Relaxed surfaces of ThY2O4Ge4Si8 (R-3m)

Miller indices refer to the conventional cell with roughly a = 3.9 Å, c = 82.6 Å. A slab's termination, or an adsorbate's site, needn't be the most stable one. Unless it was free, the lattice is the bulk crystal's, which may come from another functional.

A (0001) slab (4 Ge, 4 O, 8 Si, 1 Th and 2 Y atoms), relaxed in r2SCAN with the first 10 atoms held:
19
Lattice="3.8744 0 0 -1.9372 3.3553 0 0 0 41.473" pbc="T T F"
Ge 0 0 13.911
Ge 1.937 1.118 14.918
Si 1.937 1.118 17.309
Si 0 2.237 18.075
Si 0 2.237 20.435
Si 0 0 21.212
Si 0 0 23.571
Si 1.937 1.118 24.347
Si 1.937 1.118 26.708
Si 0 2.237 27.473
O 0 0 7.839
Th 0 2.237 8.648
O 1.937 1.118 9.469
O 0 2.237 11.105
Y 1.937 1.118 11.677
Ge 0 2.237 29.866
Ge 0 0 30.872
Y 0 2.237 33.083
O 1.937 1.118 33.599

A (10-14) slab (16 Ge, 16 O, 32 Si, 4 Th and 8 Y atoms), relaxed in r2SCAN:
76
Lattice="3.8744 0 0 0 27.8961 0 0 0 28.587" pbc="T T F"
Ge 0 22.295 8.188
Si 1.937 16.362 8.402
O 1.937 26.917 8.384
Si 0 10.388 8.605
Ge 1.937 21.023 8.923
Y 1.937 24.801 8.908
Ge 1.937 6.513 9.009
Si 1.937 9.082 8.999
O 0 2.384 9.139
Si 0 15.161 9.079
Th 0 0.048 9.333
Si 0 12.699 9.561
Si 1.937 18.588 9.559
O 0 25.459 9.824
Y 1.937 3.191 9.934
O 1.937 0.944 10.345
Ge 0 5.771 10.522
Si 1.937 12.311 10.857
Si 0 18.4 10.875
Ge 1.937 22.659 11.04
Si 1.937 9.984 11.201
Si 0 16.093 11.277
O 0 27.456 11.67
Y 0 25.23 12.091
O 1.937 3.039 12.22
Si 0 9.334 12.398
Ge 0 21.985 12.428
Si 1.937 15.605 12.499
Th 1.937 0.552 12.638
Ge 0 6.968 12.692
Si 1.937 13.332 12.936
Si 0 19.646 12.871
O 1.937 25.923 13.034
Y 0 3.785 13.203
O 0 1.557 13.612
Ge 1.937 6.184 14.029
Si 0 12.696 14.096
Si 1.937 19.118 14.096
Si 0 10.392 14.491
Si 1.937 16.814 14.49
Ge 0 23.326 14.558
O 1.937 0.058 14.975
Y 1.937 25.725 15.384
O 0 3.587 15.553
Si 1.937 9.865 15.716
Si 0 16.178 15.651
Th 0 1.062 15.949
Ge 1.937 22.542 15.894
Si 0 13.906 16.088
Ge 1.937 7.526 16.159
Si 1.937 20.177 16.189
O 0 26.471 16.367
Y 1.937 4.28 16.496
O 1.937 2.055 16.917
Si 1.937 13.418 17.31
Si 0 19.527 17.386
Ge 0 6.852 17.547
Si 1.937 11.11 17.712
Si 0 17.199 17.73
Ge 1.937 23.739 18.065
O 0 0.67 18.242
Y 0 26.319 18.653
O 1.937 4.051 18.763
Si 0 10.922 19.028
Si 1.937 16.811 19.026
Th 1.937 1.567 19.254
O 1.937 27.127 19.448
Si 1.937 14.35 19.508
Si 0 20.428 19.588
Ge 0 22.997 19.578
Y 0 4.709 19.679
Ge 0 8.487 19.664
Si 1.937 19.122 19.982
O 0 2.593 20.203
Si 0 13.149 20.185
Ge 1.937 7.215 20.399

A (10-11) slab (16 Ge, 16 O, 32 Si, 4 Th and 8 Y atoms), relaxed in r2SCAN with the first 44 atoms held:
76
Lattice="3.8744 0 0 -1.9372 27.5577 0 0 0 31.8156" pbc="T T F"
O 1.937 26.835 12.098
Y 1.937 24.596 12.189
Ge 1.937 21.359 12.321
Si 1.937 18.97 12.418
Si 1.937 11.938 12.704
Si 1.937 9.579 12.799
O 1.937 2.63 13.082
Th 1.937 0.136 13.183
O 0 25.2 13.284
Si 0 18.251 13.567
Si 0 15.892 13.662
Si 0 8.86 13.948
Ge 0 6.471 14.045
Y 0 3.234 14.177
O 0 0.995 14.267
Ge 1.937 22.457 14.515
Si 1.937 15.161 14.811
Si 1.937 12.805 14.907
Ge 1.937 5.509 15.203
Y 0 24.733 15.542
O 0 26.972 15.451
Ge 0 21.495 15.673
Si 0 19.107 15.77
Si 0 12.074 16.056
Si 0 9.716 16.152
O 0 2.766 16.434
Th 0 0.272 16.536
O 1.937 25.336 16.637
Si 1.937 18.387 16.919
Si 1.937 16.028 17.015
Si 1.937 8.996 17.301
Ge 1.937 6.607 17.398
Y 1.937 3.37 17.529
O 1.937 1.131 17.62
Ge 0 22.593 17.868
Si 0 15.298 18.164
Si 0 12.941 18.26
Ge 0 5.646 18.556
O 1.937 27.108 18.804
Y 1.937 24.869 18.894
Ge 1.937 21.632 19.026
Si 1.937 19.243 19.123
Si 1.937 12.21 19.409
Si 1.937 9.852 19.504
Ge 1.937 22.347 8.094
Si 0 18.651 8.844
Ge 0 21.054 8.822
O 0 26.749 8.762
Y 0 24.555 9.022
Th 0 0.031 9.828
O 0 2.451 9.971
O 1.937 25.157 10.007
Si 1.937 18.227 10.145
Y 1.937 3.06 10.841
O 1.937 0.831 10.943
Si 1.937 16.023 10.862
Ge 0 22.311 11.089
Ge 1.937 7.369 11.29
Si 0 12.547 11.496
Si 0 14.896 11.477
Ge 0 5.815 11.615
O 1.937 2.988 19.775
O 0 25.575 19.823
Th 1.937 0.34 19.898
Si 0 18.354 20.106
Si 0 15.999 20.436
Si 0 9.07 20.567
Y 0 3.484 20.728
Ge 0 6.7 20.736
O 0 1.297 20.921
Si 1.937 14.934 21.211
Si 1.937 12.669 21.809
Ge 1.937 5.982 22.158
Si 0 9.586 22.859
Si 0 11.991 23.005
Si 1.937 8.265 23.112

A (1 0 -1 10) slab (32 Ge, 32 O, 64 Si, 8 Th and 16 Y atoms), relaxed in r2SCAN:
152
Lattice="7.7487 0 0 3.8744 29.7198 0 0 0 27.6187" pbc="T T F"
Ge 7.917 23.768 7.465
Si 3.175 19.07 7.772
Ge 3.967 23.781 8.206
Si 1.937 9.88 8.27
Si 8.707 19.245 8.345
O 5.802 28.865 8.393
O 9.68 28.877 8.384
O 3.861 2.637 8.516
O 7.747 2.637 8.514
Si 7.804 21.409 8.562
Si 3.824 21.239 8.669
Ge 6.044 25.017 8.667
Ge 9.695 25.063 8.806
Ge 1.936 7.35 9.022
Si 3.1 15.054 9.019
Y 3.859 27.951 8.977
Y 7.744 27.961 8.976
Th 5.805 1.45 9.149
Ge 5.804 7.398 9.106
Si 5.805 9.851 9.092
Si 8.617 15.042 9.09
Th 1.929 1.437 9.153
Si 3.753 17.334 9.384
Y 3.846 4.629 9.51
Y 7.763 4.631 9.508
Si 7.868 17.268 9.473
Si 3.733 10.885 9.567
Si 7.879 10.88 9.556
O 3.869 0.274 9.902
O 7.739 0.272 9.902
Si 5.839 21.264 9.876
Si 9.676 21.371 10.035
O 1.927 3.738 10.224
O 5.808 3.765 10.2
Si 3.81 13.195 10.35
Si 7.802 13.186 10.341
Ge 7.797 7.525 10.643
Si 5.788 17.473 10.65
Ge 3.819 7.518 10.657
Ge 5.741 23.523 10.71
Ge 9.629 23.609 10.848
Si 9.724 17.515 10.933
O 3.869 27.459 11.166
O 7.739 27.461 11.163
O 1.935 1.273 11.501
O 5.8 1.285 11.492
Si 3.849 9.695 11.609
Si 7.743 9.699 11.601
Si 5.81 13.625 11.616
Si 5.827 19.666 11.59
Si 9.713 19.747 11.722
Si 1.928 13.575 11.791
Y 5.796 26.514 12.048
Y 9.674 26.509 12.026
Th 3.867 0.067 12.236
Th 7.74 0.063 12.231
Ge 3.866 24.079 12.206
Ge 7.658 24.103 12.19
Ge 3.876 5.706 12.32
Ge 7.732 5.731 12.319
Y 1.929 3.281 12.487
Y 5.81 3.291 12.469
Si 5.787 15.863 12.455
Si 9.697 15.819 12.601
Si 1.919 10.044 12.909
Si 5.796 10.024 12.872
Si 7.734 20.002 12.936
O 5.804 28.588 12.919
O 9.676 28.589 12.914
Si 3.924 20.002 12.957
O 3.874 2.284 13.286
O 7.743 2.261 13.261
Si 5.815 12.266 13.623
Ge 1.934 6.215 13.728
Ge 5.804 6.222 13.755
Si 1.911 12.239 13.752
Si 7.712 16.212 13.817
Ge 3.894 22.231 13.845
Ge 7.708 22.237 13.807
Si 3.894 16.17 13.917
O 5.796 26.192 14.31
O 9.668 26.172 14.286
Si 1.925 8.442 14.614
Si 5.773 8.462 14.618
Si 3.897 18.4 14.672
Si 7.738 18.423 14.66
O 3.862 29.588 14.654
O 7.738 29.588 14.659
Si 3.889 12.624 14.992
Si 7.709 12.573 15.058
Y 3.864 25.173 15.083
Y 7.732 25.166 15.099
Ge 9.667 22.723 15.221
Ge 5.813 22.743 15.272
Th 5.8 28.394 15.341
Th 9.673 28.391 15.336
Ge 1.921 4.369 15.364
Ge 5.876 4.362 15.379
Y 3.866 1.95 15.547
Y 7.744 1.944 15.522
Si 7.707 14.86 15.78
Si 7.721 8.7 15.891
Si 3.846 8.805 15.923
Si 3.884 14.816 15.925
Si 9.69 18.746 15.931
Si 5.82 18.754 15.974
O 3.857 27.181 16.071
O 7.74 27.171 16.078
O 1.921 0.996 16.407
O 5.803 0.996 16.409
Ge 3.901 4.867 16.714
Si 7.724 10.871 16.792
Si 3.871 11.056 16.763
Ge 7.796 4.923 16.866
Ge 5.75 20.931 16.928
Ge 9.719 20.922 16.895
Si 5.854 15.245 17.242
Si 9.614 15.251 17.185
O 3.862 24.711 17.345
O 7.738 24.689 17.367
Si 3.875 7.106 17.541
Si 7.704 7.189 17.676
O 5.803 28.183 17.67
O 9.671 28.182 17.67
Si 5.683 17.554 18.014
Si 9.776 17.556 17.971
Si 1.933 11.141 18.15
Y 5.781 23.825 18.064
Y 9.694 23.82 18.052
Si 5.8 11.2 18.152
Th 3.862 27.017 18.417
Th 7.737 27.006 18.42
Si 8.856 13.369 18.467
Si 7.73 18.621 18.47
Ge 3.849 21.08 18.536
Ge 7.746 21.07 18.461
Y 1.93 0.505 18.595
Y 5.798 0.496 18.595
Si 6.605 13.417 18.593
Ge 3.862 3.41 18.761
Ge 7.505 3.434 18.91
Si 1.968 7.222 18.895
Si 5.742 7.071 19.002
O 5.795 25.818 19.054
O 9.679 25.814 19.051
O 3.864 29.307 19.178
O 7.735 29.302 19.186
Si 4.882 9.26 19.273
Si 3.844 18.536 19.273
Ge 1.835 4.675 19.361
Si 2.635 9.408 19.731
Ge 5.638 4.704 20.103

A (10-17) slab (32 Ge, 32 O, 64 Si, 8 Th and 16 Y atoms), relaxed in r2SCAN:
152
Lattice="7.7487 0 0 -1.9372 28.6264 0 0 0 27.9012" pbc="T T F"
Si 4.579 4.227 7.826
Si 1.885 9.014 7.907
Ge -0.019 18.449 8.005
Ge -0.012 1.668 8.11
O 1.935 22.979 8.232
O 5.822 22.975 8.232
Si 6.492 13.62 8.398
Si 6.814 3.811 8.504
Si 5.785 9.062 8.584
O 0.015 26.389 8.624
O 3.872 26.392 8.625
Ge 3.872 18.532 8.682
Ge 3.951 2.233 8.885
Si 0.981 13.37 8.941
Y 1.923 20.92 8.981
Y 5.829 20.916 8.985
Si 0.055 7.977 9.092
Si 3.751 7.998 9.063
Si 1.9 11.211 9.084
Th 0.005 24.061 9.066
Th 3.88 24.053 9.07
Si 5.86 11.402 9.179
Y 5.817 27.224 9.331
Ge 1.788 17.542 9.411
Ge 5.94 17.522 9.435
Y 1.943 27.216 9.373
Si 3.929 5.654 9.641
Ge 1.893 1.231 9.693
Si -0.034 5.638 9.729
Ge 5.903 1.103 9.786
O 0.002 21.69 9.84
O 3.877 21.725 9.837
O 1.944 25.074 9.991
O 5.818 25.074 9.979
Si 1.866 15.216 10.218
Si 5.907 15.178 10.19
Si 3.857 11.286 10.414
Si 0.008 11.178 10.549
Si 1.975 5.125 10.931
Si 5.776 5.197 11.075
Si 3.915 9.067 11.161
Si 0.039 8.963 11.251
Ge 1.954 19.188 11.436
Ge 5.79 19.177 11.446
Si 3.885 14.919 11.456
O 0.009 23.861 11.455
O 3.885 23.87 11.463
Ge 1.95 2.813 11.634
O 1.946 27.368 11.625
O 5.841 27.365 11.617
Ge 5.803 2.82 11.658
Si 0.002 14.928 11.651
Y 0.005 21.703 12.106
Y 3.882 21.711 12.098
Si -0.016 12.676 12.332
Si 3.86 12.705 12.255
Th 1.947 24.942 12.315
Th 5.826 24.95 12.306
Si 2.005 8.549 12.431
Si 5.817 8.58 12.447
Y 0.014 28.216 12.523
Y 3.897 28.207 12.525
Ge 0.003 18.571 12.836
Ge 3.864 18.588 12.849
Ge 0.01 2.109 13.008
Ge 3.876 2.102 13.009
Si 2.001 6.297 13.016
O 1.943 22.519 13.015
O 5.821 22.52 13.011
Si 5.8 6.346 13.128
O 0.015 26.059 13.159
O 3.891 26.061 13.154
Si 3.853 16.293 13.429
Si 1.948 12.219 13.541
Si 5.777 12.22 13.553
Si 0.027 16.303 13.555
Si 0.046 5.895 14.284
Si 1.978 9.977 14.281
Si 5.804 9.983 14.305
Si 3.874 5.905 14.416
Si 5.778 15.878 14.715
O 1.954 24.764 14.685
O 5.828 24.768 14.687
Si 1.973 15.878 14.827
Ge 0.006 20.088 14.834
Ge 3.863 20.095 14.833
O 0.013 28.308 14.827
O 3.889 28.305 14.832
Ge 0.023 3.628 15.005
Ge 3.888 3.61 14.993
Y 1.95 22.608 15.321
Y 5.833 22.62 15.316
Si 1.927 13.616 15.409
Si 5.743 13.652 15.394
Si 0.026 9.52 15.505
Th 0.016 25.877 15.535
Th 3.889 25.883 15.528
Si 3.889 9.494 15.588
Y 0.016 0.495 15.737
Y 3.887 0.49 15.745
Si 0.047 7.269 16.187
Ge 1.942 19.372 16.208
Ge 5.795 19.393 16.186
O 0.028 23.461 16.225
O 3.884 23.458 16.218
Ge 1.975 3.019 16.41
Ge 5.813 3.015 16.394
Si 3.863 7.28 16.387
O 1.95 26.957 16.38
O 5.828 26.965 16.387
Si -0.051 13.229 16.592
Si 3.836 13.131 16.674
Si 5.776 17.021 16.772
Si 1.972 17.053 16.911
Si -0.017 11.012 17.294
Si 3.886 10.915 17.426
Si 5.906 6.974 17.592
Si 1.861 7.036 17.679
O 0.013 25.752 17.864
O 3.887 25.752 17.852
O 0.015 0.509 18.002
O 3.889 0.475 18.006
Si -0.033 16.551 18.119
Ge 1.891 20.962 18.143
Ge 5.898 21.106 18.06
Si 3.933 16.542 18.201
Ge 1.819 4.684 18.419
Ge 5.972 4.655 18.418
Y 0.012 23.603 18.51
Y 3.883 23.61 18.47
Si 1.882 10.82 18.665
Si 5.837 10.979 18.758
Si -0.13 14.211 18.754
Si 3.974 14.194 18.773
Th 1.95 26.774 18.773
Th 5.825 26.764 18.776
Y 1.936 1.283 18.861
Y 5.842 1.281 18.858
Si 6.766 8.826 18.887
Ge 3.95 19.965 18.953
Ge 3.888 3.669 19.157
O 1.958 24.434 19.216
O 5.815 24.438 19.221
Si 1.919 13.166 19.254
Si -0.938 18.377 19.34
Si 1.252 8.601 19.451
O 3.894 27.849 19.61
O 0.009 27.85 19.612
Ge -0.015 20.522 19.721
Ge 0.025 3.752 19.837
Si 5.819 13.158 19.95
Si 4.576 17.972 20.017
